Relaxed structures: amorphous Si29Ga22Ge17Te32

A learned potential made each cell by melting and quenching, and DFT then relaxed it at 0 K.

A cell of the glass, with its volume free (22 Ga, 17 Ge, 29 Si and 32 Te atoms), relaxed in r2SCAN+rVV10:
100
Lattice="13.8947 0 0 0 13.8947 0 0 0 13.8947" pbc="T T T"
Si 2.731 2.04 0.129
Ga 2.536 9.782 0.099
Te 9.266 12.093 0.054
Si 0.016 12.554 0.346
Si 0.375 8.728 0.501
Ga 12.708 2.69 0.828
Ga 10.84 10.199 0.8
Te 8.581 1.778 0.889
Si 2.208 12.059 0.876
Te 10.451 7.557 1.038
Si 4.607 9.044 1.12
Ge 6.36 3.194 1.28
Te 7.017 5.806 1.59
Si 4.556 6.741 1.678
Te 12.919 0.241 2.111
Ga 2.369 3.114 2.248
Te 1.05 5.456 2.192
Te 6.334 12.496 2.178
Ga 12.746 8.244 2.53
Te 11.492 4.098 2.786
Si 4.76 10.586 2.9
Si 2.774 11.823 3.118
Ga 9.501 2.496 3.396
Ge 1.212 1.357 3.475
Te 11.149 10.248 3.481
Ge 5.853 2.545 3.683
Si 3.55 6.176 3.754
Ge 3.798 3.786 4.068
Te 1.285 9.965 4.07
Ge 5.397 0.156 4.241
Ga 7.545 5.741 4.287
Si 2.957 13.718 4.429
Te 10.501 0.388 4.57
Si 7.731 3.417 4.845
Te 13.139 6.815 5.005
Ga 5.368 9.714 5.034
Te 9.445 7.291 5.198
Te 5.514 7.01 5.27
Ga 12.873 10.658 5.44
Ga 1.963 6.89 5.519
Te 0.15 2.61 5.553
Ga 11.274 3.369 5.667
Te 7.662 10.735 5.726
Te 13.582 13.122 6.031
Ga 2.64 3.434 6.164
Si 6.742 13.136 6.197
Si 1.998 9.096 6.451
Ga 8.96 0.214 6.629
Ge 2.301 13.404 6.703
Si 12.494 8.624 6.818
Si 3.998 10 6.982
Ge 7.324 2.98 7.237
Si 8.658 7.579 7.611
Te 2.373 5.489 7.665
Ge 2.865 1.67 7.761
Te 10.173 11.921 7.848
Ge 3.54 11.977 8.201
Si 10.9 7.671 8.312
Ge 0.379 9.227 8.294
Ga 7.23 9.541 8.317
Ge 5.354 1.612 8.358
Si 9.295 1.983 8.353
Te 11.966 5.416 8.415
Ga 5.739 13.029 8.437
Te 4.852 8.117 8.459
Ga 12.523 12.951 8.462
Te 7.516 5.496 8.625
Te 11.968 1.548 9.095
Ga 9.81 4.227 9.288
Ge 13.828 11.253 9.656
Si 6.73 11.35 9.915
Ga 2.455 1.971 10.145
Ga 8.852 12.352 10.147
Te 0.979 7.285 10.258
Ge 2.246 11.789 10.279
Te 8.144 1.108 10.483
Te 4.81 3.228 10.559
Ga 3.49 8.256 10.688
Te 0.575 3.653 10.772
Te 10.7 8.691 10.828
Ga 10.68 0.94 11.369
Si 12.322 10.689 11.462
Si 2.337 13.855 11.499
Te 5.194 6.589 11.781
Si 3.341 10.301 11.783
Ge 10.657 12.4 11.776
Te 9.815 4.748 12.028
Si 5.514 11.175 12.019
Te 13.762 0.036 12.12
Ga 11.554 6.727 12.603
Si 0.06 7.09 12.741
Ge 10.709 2.546 13.232
Si 0.792 3.147 13.228
Ge 5.796 13.353 13.328
Ge 4.606 3.319 13.372
Te 6.679 9.416 13.517
Si 1.431 5.365 13.589
Si 3.784 5.602 13.626
Si 3.372 13.713 13.597
Si 12.943 10.48 13.692

A cell of the glass, with its volume free (22 Ga, 17 Ge, 29 Si and 32 Te atoms), relaxed in r2SCAN+rVV10:
100
Lattice="14.0378 0 0 0 14.0378 0 0 0 14.0378" pbc="T T T"
Ge 8.739 7.898 0.017
Te 4.431 8.637 0.043
Ga 11.897 5.545 0.145
Te 10.938 11.213 0.307
Te 1.795 4.067 0.521
Ga 8.444 10.425 0.473
Ge 9.819 1.27 0.667
Te 7.218 0.837 0.78
Ga 2.54 9.967 1.457
Ga 5.542 3.816 2.068
Te 8.725 6.449 2.335
Te 0.079 0.598 2.528
Ge 11.368 5.861 2.54
Ga 2.367 5.792 2.632
Te 3.664 2.148 2.809
Te 4.958 6.322 2.865
Ge 9.932 2.319 2.966
Te 12.041 8.452 3.011
Te 7.711 10.468 2.964
Te 1.584 8.274 3.209
Te 3.493 11.747 3.226
Te 7.591 3.448 3.644
Ga 9.44 8.702 3.63
Ge 11.631 3.85 4.051
Te 0.62 4.495 4.071
Ga 1.325 13.028 4.188
Ga 12.821 1.658 4.529
Te 10.292 0.449 4.801
Ga 3.017 9.759 5.034
Si 3.463 2.283 5.344
Te 6.708 13.193 5.286
Te 13.63 11.465 5.391
Ga 4.973 6.719 5.562
Ga 12.514 8.201 5.767
Si 2.031 0.533 5.983
Ga 5.475 1.236 5.956
Ga 0.196 6.297 5.97
Te 5.532 9.416 6.041
Si 7.17 3.21 6.176
Te 9.793 8.49 6.229
Si 10.72 4.212 6.283
Ge 2.707 6.224 6.338
Ge 9.368 2.289 6.529
Si 13.999 1.439 6.681
Ge 6.831 5.604 6.721
Si 1.327 10.206 6.743
Ga 9.226 6.021 6.794
Si 3.128 3.931 7.016
Te 10.039 11.878 7.155
Si 7.923 13.154 7.535
Ge 1.033 3.197 7.925
Ge 13.62 8.987 7.985
Si 13.771 5.179 8.101
Si 2.837 13.796 8.062
Si 6.173 2.073 8.247
Ge 2.737 11.415 8.243
Si 8.384 1.263 8.418
Si 11.684 4.296 8.434
Si 4.988 10.518 8.406
Si 12.879 0.504 8.544
Te 2.871 7.663 8.565
Si 4.656 3.758 8.853
Si 6.386 12.298 9.026
Ge 6.121 5.581 9.08
Ge 4.954 0.174 9.196
Ga 11.478 12.696 9.228
Te 10.161 6.165 9.408
Ga 0.407 7.051 9.402
Ge 0.957 0.163 9.644
Ge 11.815 2.308 9.774
Te 13.038 10.623 10.065
Si 1.348 2.484 10.192
Si 4.713 7.15 10.235
Si 9.671 1.371 10.341
Si 5.602 9.279 10.3
Ge 1.398 11.849 10.266
Ga 8.004 5 10.505
Te 8.114 9.26 10.488
Ga 3.491 3.165 10.888
Ga 7.938 11.904 10.872
Si 9.964 13.234 11.079
Si 4.746 1.201 11.436
Ga 13.444 2.717 11.578
Si 8.519 2.922 11.589
Te 0.68 7.233 12.074
Si 4.71 10.367 12.24
Ga 3.361 6.822 12.252
Si 2.672 11.681 12.316
Si 6.606 2.104 12.682
Te 6.949 6.292 12.703
Si 3.647 4.55 12.85
Ge 13.85 4.804 12.934
Te 11.051 7.644 12.943
Te 13.445 0.43 12.983
Te 6.55 11.878 13.203
Ga 10.987 13.555 13.228
Te 3.287 14.004 13.154
Te 9.8 3.735 13.66
Si 5.786 4.099 13.715
Te 0.826 10.902 13.828

A cell of the glass, with its volume free (22 Ga, 17 Ge, 29 Si and 32 Te atoms), relaxed in r2SCAN+rVV10:
100
Lattice="13.9306 0 0 0 13.9306 0 0 0 13.9306" pbc="T T T"
Ge 10.307 2.842 0.203
Ga 7.458 0.12 0.558
Te 13.36 8.488 0.569
Ga 10.696 9.362 0.639
Ge 1.838 11.657 0.584
Ga 3.8 8.709 1.09
Ge 5.905 1.939 1.202
Si 3.553 6.317 1.172
Si 5.94 9.771 1.25
Si 11.647 4.444 1.44
Si 9.34 7.477 1.387
Si 11.333 13.318 1.433
Si 9.56 0.931 1.487
Ge 7.017 4.094 1.472
Ge 6.439 12.036 1.957
Si 10.735 11.166 2.243
Te 1.249 1.757 2.369
Ga 13.838 4.042 2.45
Si 5.382 5.569 2.395
Ge 1.603 5.844 2.51
Si 7.512 8.598 2.503
Si 10.252 5.789 2.789
Ga 13.019 0.29 2.921
Si 0.596 7.973 2.901
Te 2.416 9.653 3.111
Ge 8.566 4.176 3.385
Ga 5.794 1.126 3.489
Si 9.458 1.992 3.543
Te 8.483 10.866 3.519
Te 4.455 12.818 3.923
Si 6.345 7.089 3.954
Te 4.559 3.88 4.202
Ga 12.093 10.543 4.159
Te 0.173 12.292 4.33
Ge 11.71 1.833 4.355
Si 12.967 8.326 4.639
Si 2.62 5.59 4.686
Ga 11.572 6.347 4.728
Te 7.847 0.746 5.036
Te 13.055 4.073 5.061
Ga 7.098 5.083 5.118
Te 4.158 7.553 5.394
Te 1.981 1.443 6.301
Te 6.618 9.97 6.366
Te 11.27 0.601 6.532
Ga 5.15 12.103 6.488
Te 10.758 10.529 6.716
Ga 1.985 4.328 6.765
Ga 13.783 13.653 6.796
Te 0.154 8.577 6.988
Te 10.416 6.141 7.13
Ge 4.285 5.612 7.396
Te 6.732 4.78 7.626
Ga 13.318 11.303 7.643
Ge 8.379 11.737 7.586
Ge 11.803 3.863 7.952
Ga 11.588 8.336 8.011
Te 3.123 11.107 8.008
Te 6.106 0.252 8.11
Ga 3.462 0.893 8.362
Te 0.174 5.08 8.744
Ga 5.186 9.76 9.35
Te 13.42 0.959 9.442
Te 4.141 7.208 9.527
Te 10.49 13.01 9.507
Te 8.849 3.083 9.622
Si 7.577 10.579 9.618
Te 3.619 3.134 9.74
Te 8.19 8.054 9.682
Si 2.876 12.972 9.741
Ga 0.964 3.007 10.159
Ge 10.715 8.595 10.426
Te 13.634 10.811 10.418
Si 0.794 13.099 10.694
Si 6.121 13.854 10.803
Ga 9.694 1.083 11.045
Si 7.041 3.778 11.315
Ga 5.76 5.92 11.339
Si 4.4 12.446 11.444
Ge 5.335 2.079 11.544
Te 10.981 6.191 11.547
Si 11.584 11.943 11.535
Si 4.631 10.177 11.641
Si 8.248 11.193 11.82
Si 7.246 7.667 12.106
Si 8.034 13.54 12.149
Si 10.316 10.163 12.27
Ge 11.657 1.758 12.407
Te 13.833 3.408 12.574
Te 2.469 9.519 12.821
Te 3.569 5.099 12.881
Ga 6.634 9.853 12.93
Ge 0.689 13.307 13.033
Si 8.91 6.461 13.213
Si 12.269 13.495 13.201
Ge 8.315 4.158 13.342
Ge 3.975 2.332 13.586
Ga 1.585 1.558 13.673
Ga 12.27 6.189 13.874
Te 4.069 13.065 13.912

A cell of the glass, with its volume free (22 Ga, 17 Ge, 29 Si and 32 Te atoms), relaxed in r2SCAN+rVV10:
100
Lattice="13.9595 0 0 0 13.9595 0 0 0 13.9595" pbc="T T T"
Te 11.096 5.178 0.248
Te 5.796 6.1 0.2
Ge 4.137 10.263 0.23
Te 0.608 2.111 0.326
Ga 6.699 3.629 0.445
Ge 13.831 13.527 0.421
Te 2.031 6.423 0.53
Ga 11.256 7.889 0.523
Si 12.634 9.862 0.488
Ge 10.671 1.356 0.805
Si 10.884 11.394 0.822
Si 7.142 0.095 1.32
Si 1.675 12.331 1.325
Si 7.344 11.76 1.373
Ga 0.842 9.986 1.52
Si 11.805 13.386 1.607
Si 9.172 8.307 1.704
Si 5.329 10.973 2.211
Si 9.169 10.57 2.265
Te 3.318 1.998 2.666
Ge 7.652 3.225 2.711
Si 9.926 2.44 2.758
Ge 11.149 4.484 2.75
Ga 5.775 6.359 2.852
Ga 9.668 6.485 3.225
Te 13.899 4.353 3.39
Si 6.964 1.087 3.496
Te 6.1 8.963 3.528
Ga 1.985 12.115 3.71
Si 7.666 5.286 3.901
Ge 4.399 12.308 4.031
Ga 11.953 13.466 4.003
Te 1.349 9.524 4.122
Te 3.614 5.827 4.203
Si 4.8 0.751 4.258
Ga 1.345 2.216 4.387
Si 10.413 1.224 4.714
Te 11.739 7.451 4.694
Ga 3.716 8.377 4.713
Ge 9.105 10.3 4.719
Te 11.654 11.016 5.043
Te 0.417 13.751 5.086
Si 8.276 0.438 5.383
Ga 12.505 5.06 5.518
Ga 9.212 7.905 5.805
Ge 7.857 12.038 5.969
Ge 11.224 3.034 6.105
Si 5.423 11.527 6.068
Ge 7.932 5.6 6.257
Si 4.434 1.367 6.569
Te 2.493 2.958 6.62
Te 4.617 9.276 7
Si 9.266 3.736 7.261
Ge 7.994 1.67 7.516
Te 13.016 1.863 7.645
Ge 5.746 5.224 7.586
Te 0.198 5.438 7.621
Te 4.196 13.043 7.7
Te 0.476 8.226 7.973
Te 12.703 11.813 8.072
Ge 5.816 2.635 8.163
Te 10.485 8.075 8.176
Ge 8.765 11.84 8.277
Si 11.556 0.085 8.748
Si 10.669 10.52 8.952
Ge 9.135 0.165 9.217
Ga 8.228 8.067 9.549
Te 7.011 10.352 9.46
Te 9.935 4.427 9.589
Ga 12.58 4.551 9.634
Te 6.965 5.806 9.895
Te 2.642 10.773 10.061
Te 2.59 1.102 10.221
Te 3.305 6.251 10.223
Si 1.19 7.573 10.32
Ga 5.279 1.799 10.615
Ge 12.109 0.371 11.065
Si 12.882 2.634 11.125
Si 10.989 10.065 11.27
Te 6.095 13.245 11.399
Te 13.26 6.359 11.492
Ga 2.148 12.841 11.576
Si 1.328 9.408 11.715
Ga 9.758 13.824 11.713
Ga 1.287 2.797 11.754
Te 9.801 7.789 11.836
Ge 13.701 12.763 12.054
Ga 1.808 5.173 12.154
Si 13.154 10.373 12.209
Te 8.209 3.077 12.387
Te 5.948 9.384 12.473
Si 9.892 11.58 12.608
Ga 7.549 11.424 12.932
Te 4.498 2.608 13.176
Ga 12.074 2.815 13.376
Si 8.648 0.931 13.595
Si 3.314 12.46 13.665
Ga 5.148 0.089 13.834
Ga 7.702 7.921 13.854
Si 2.225 8.833 13.874

A cell of the glass, with its volume free (22 Ga, 17 Ge, 29 Si and 32 Te atoms), relaxed in r2SCAN+rVV10:
100
Lattice="13.9159 0 0 0 13.9159 0 0 0 13.9159" pbc="T T T"
Ga 5.054 0.669 0.211
Te 12.686 4.449 0.739
Si 13.286 10.994 0.795
Ge 13.109 8.593 0.992
Te 13.401 0.683 1.106
Te 6.278 12.411 1.288
Si 11.179 12.061 1.366
Si 7.905 2.268 1.636
Si 10.916 8.003 1.629
Te 3.104 1.436 1.813
Te 1.191 7.346 2.107
Te 4.3 5.34 2.219
Ga 5.681 7.613 2.283
Ge 8.402 13.907 2.304
Ga 10.77 5.63 2.393
Te 1.238 11.745 2.356
Te 9.895 10.142 2.727
Si 11.735 13.821 2.808
Ge 9.467 3.553 3.064
Te 8.031 6.942 3.253
Ga 2.095 9.459 3.438
Te 4.637 9.347 3.94
Te 4.74 1.566 4.092
Ga 5.742 4.076 4.063
Ga 13.135 12.39 4.117
Ge 10.907 1.726 4.217
Te 0.954 3.642 4.217
Si 7.991 4.74 4.567
Te 12.349 6.189 4.596
Ge 11.497 10.625 4.864
Ga 13.086 2.194 5.497
Ga 2.893 2.874 5.728
Te 0.817 9.613 5.685
Te 9.318 11.976 5.88
Te 0.524 13.775 5.88
Ge 2.389 7.436 5.973
Ge 11.515 8.375 6.013
Si 9.73 0.661 6.093
Te 7.46 1.869 6.306
Te 4.496 5.025 6.262
Te 8.794 8.106 6.51
Ga 8.991 5.411 6.719
Si 11.391 5.21 6.8
Te 4.329 13.318 7.223
Te 6.046 10.179 7.511
Ga 3.823 8.757 7.584
Ge 12.699 3.416 7.675
Ga 12.351 7.075 7.996
Ge 2.326 2.466 8.102
Ga 5.989 3.936 8.118
Ge 10.778 0.622 8.214
Ga 13.057 13.632 8.161
Ga 6.1 0.777 8.43
Te 1.025 6.786 8.361
Ga 9.903 11.157 8.468
Si 0.8 4.252 8.704
Te 12.644 10.985 8.659
Ge 7.976 4.996 8.935
Si 9.302 8.893 8.917
Ge 1.163 0.592 9.27
Te 2.152 10.299 9.342
Si 11.205 2.595 9.388
Ga 2.971 12.867 9.403
Te 4.418 2.636 9.742
Te 4.268 6.949 9.74
Si 9.507 13.165 9.675
Ge 11.011 7.593 9.91
Si 6.076 10.482 10.002
Si 7.54 0.329 10.281
Ge 6.818 6.721 10.348
Si 9.362 3.656 10.38
Si 7.689 8.957 10.577
Ga 4.113 9.38 10.775
Ga 0.539 4.227 11.095
Ge 10.565 5.542 11.228
Si 12.253 11.171 11.199
Si 6.406 12.462 11.243
Ge 12.008 1.53 11.46
Si 11.018 13.157 11.46
Te 0.736 1.567 11.681
Si 11.65 8.912 11.763
Ga 8.105 2.12 11.854
Te 4.057 13.069 12.006
Si 12.737 5.514 12.344
Te 0.513 11.459 12.464
Si 6.472 6.23 12.66
Si 13.482 7.759 12.683
Te 2.567 4.917 12.789
Si 7.923 9.452 12.909
Si 7.676 11.774 13.14
Ga 1.935 7.398 13.34
Te 8.997 5.947 13.368
Te 3.806 9.34 13.391
Si 9.949 8.418 13.45
Ge 9.776 12.908 13.505
Si 6.479 2.543 13.623
Ga 5.142 4.509 13.721
Ga 11.585 2.158 13.834
Si 9.342 1.338 13.882
Si 6.11 8.216 13.871

A cell of the glass, with its volume free (22 Ga, 17 Ge, 29 Si and 32 Te atoms), relaxed in r2SCAN+rVV10:
100
Lattice="13.9102 0 0 0 13.9102 0 0 0 13.9102" pbc="T T T"
Ga 8.67 10.452 0.294
Si 0.089 7.134 0.424
Si 5.834 12.644 0.639
Ga 10.976 1.456 0.718
Ge 0.483 10.864 1.002
Te 12.849 4.98 1.098
Ge 5.076 8.378 1.088
Ga 1.877 12.886 1.232
Si 0.756 1.134 1.292
Ge 2.251 3.044 1.324
Ge 4.667 2.525 1.382
Si 8.254 4.313 1.363
Te 8.549 1.821 1.608
Ga 12.237 11.579 1.965
Si 0.753 8.702 2.072
Te 6.513 10.681 2.119
Te 5.862 4.702 2.314
Ga 5.322 0.389 2.383
Si 12.682 1.234 2.48
Te 10.554 9.652 2.988
Te 9.572 5.623 3.069
Te 3.12 8.861 3.128
Te 2.023 4.821 3.271
Te 3.548 12.591 3.262
Ga 13.032 9.03 3.785
Ga 12.552 13.118 3.961
Te 12.618 3.015 4.393
Te 9.952 13.576 4.481
Te 6.651 0.969 4.598
Ga 6.488 3.638 4.718
Si 8.803 4.219 5.013
Te 12.576 6.785 5.016
Te 0.18 11.194 4.982
Te 6.971 8.719 5.117
Ga 10.162 2.233 5.351
Ga 3.691 7.546 5.461
Ga 9.476 9.67 5.529
Ge 13.519 0.829 5.606
Ga 2.566 3.73 5.638
Te 2.261 1.024 5.909
Si 4.827 4.029 6.374
Ge 9.415 12.014 6.558
Te 4.229 12.136 6.612
Ge 10.597 7.593 6.656
Si 9.103 5.66 6.833
Ga 5.685 0.524 7.032
Si 7.245 7.05 6.981
Te 1.889 8.795 7.041
Ge 5.023 6.243 7.171
Ga 0.066 6.896 7.262
Te 0.629 4.346 7.416
Ge 13.037 10.362 7.385
Ge 6.353 10.747 7.74
Si 12.491 0.616 7.774
Ge 11.522 12.333 7.754
Te 10.732 2.359 8.036
Si 5.48 2.71 8.183
Te 7.712 13.194 8.368
Si 2.441 0.883 8.571
Te 12.063 7.612 8.935
Ge 9.258 5.11 9.205
Te 8.206 7.901 9.207
Te 0.723 11.667 9.175
Si 3.193 12.531 9.15
Si 7.439 3.401 9.286
Ge 3.858 6.548 9.31
Ga 0.247 0.476 9.411
Ga 2.303 4.692 9.449
Si 3.576 2.649 9.521
Ga 3.076 8.872 9.556
Si 4.704 10.693 9.554
Ge 7.749 1.246 10.288
Te 10.751 12.272 10.32
Ga 10.224 1.13 10.684
Te 12.428 4.792 10.721
Si 5.281 6.212 11.215
Si 0.965 5.041 11.42
Ga 6.623 8.166 11.434
Ga 6.775 4.342 11.459
Si 5.576 10.297 11.661
Si 0.466 13.858 11.713
Si 3.442 1.964 11.76
Si 1.964 9.168 11.771
Ga 2.874 13.462 11.801
Si 12.766 12.172 11.952
Ge 11.689 2.294 12.383
Te 7.199 12.176 12.372
Si 1.58 6.98 12.56
Si 13.874 10.206 12.646
Si 1.781 3.342 12.831
Te 5.76 2.179 12.857
Si 0.034 1.757 13.017
Ga 11.107 4.694 13.028
Ge 8.67 5.084 13.007
Te 12.152 8.378 13.084
Te 3.805 5.977 13.31
Te 8.366 7.761 13.345
Ge 3.806 9.854 13.275
Si 3.709 12.208 13.654
Te 10.887 12.687 13.851
